Relaxed point defects in HgCd2Te3 (Cc)

Each is one defect in a periodic cell, named by the atoms that it adds and removes. Nearby atoms may have rearranged, and its site needn't be the most stable one. Unless it was free, the lattice is the bulk crystal's, which may come from another functional.

One Cd vacancy (Cd19Hg10Te30), relaxed in r2SCAN+rVV10:
59
Lattice="10.6501 0 -7.5305 9.311 6.9147 7.5294 18.6219 0 15.0588" pbc="T T T"
Cd 13.224 1.253 -3.712
Te 15.935 1.183 -2.817
Hg 7.971 1.143 -0.199
Cd 11.986 3.438 -0.119
Hg 15.977 1.113 0.036
Cd 19.961 3.465 0.038
Te 10.624 1.162 0.935
Te 14.629 3.462 0.919
Te 18.65 1.142 0.972
Te 2.633 1.166 0.963
Te 18.656 5.786 0.967
Cd 10.64 1.129 3.763
Cd 18.584 1.051 3.834
Cd 6.675 3.46 3.754
Cd 14.632 3.46 3.755
Cd 22.617 3.463 3.81
Hg 18.494 5.896 3.845
Te 13.32 1.136 4.701
Te 21.311 1.117 4.683
Te 17.308 3.449 4.689
Te 9.339 3.458 4.728
Te 25.304 3.467 4.727
Te 13.352 5.8 4.707
Te 21.261 5.772 4.699
Hg 13.28 1.114 7.541
Hg 21.298 1.122 7.508
Cd 17.293 3.461 7.521
Cd 13.285 5.79 7.541
Cd 21.284 5.781 7.524
Hg 29.17 1.32 7.595
Cd 25.403 3.475 7.575
Cd 29.214 5.659 7.6
Te 15.982 1.126 8.439
Te 15.976 5.788 8.446
Te 23.972 1.175 8.479
Te 11.99 3.46 8.495
Te 19.961 3.452 8.47
Te 23.945 5.74 8.508
Te 27.924 3.481 8.795
Cd 15.958 1.153 11.272
Cd 24.078 1.188 11.333
Cd 19.975 3.456 11.303
Hg 15.949 5.806 11.288
Hg 31.881 5.557 11.402
Hg 24.155 5.796 11.391
Te 26.769 1.442 12.104
Te 26.803 5.51 12.134
Te 30.288 3.431 12.156
Te 22.646 3.482 12.23
Te 34.592 5.758 12.236
Te 18.617 1.163 12.271
Te 18.616 5.749 12.279
Cd 26.613 5.747 14.921
Cd 22.619 3.456 15.06
Cd 34.619 5.778 15.078
Te 25.299 3.453 15.983
Te 21.264 5.743 16.044
Te 29.266 5.738 15.993
Hg 29.292 5.789 18.83
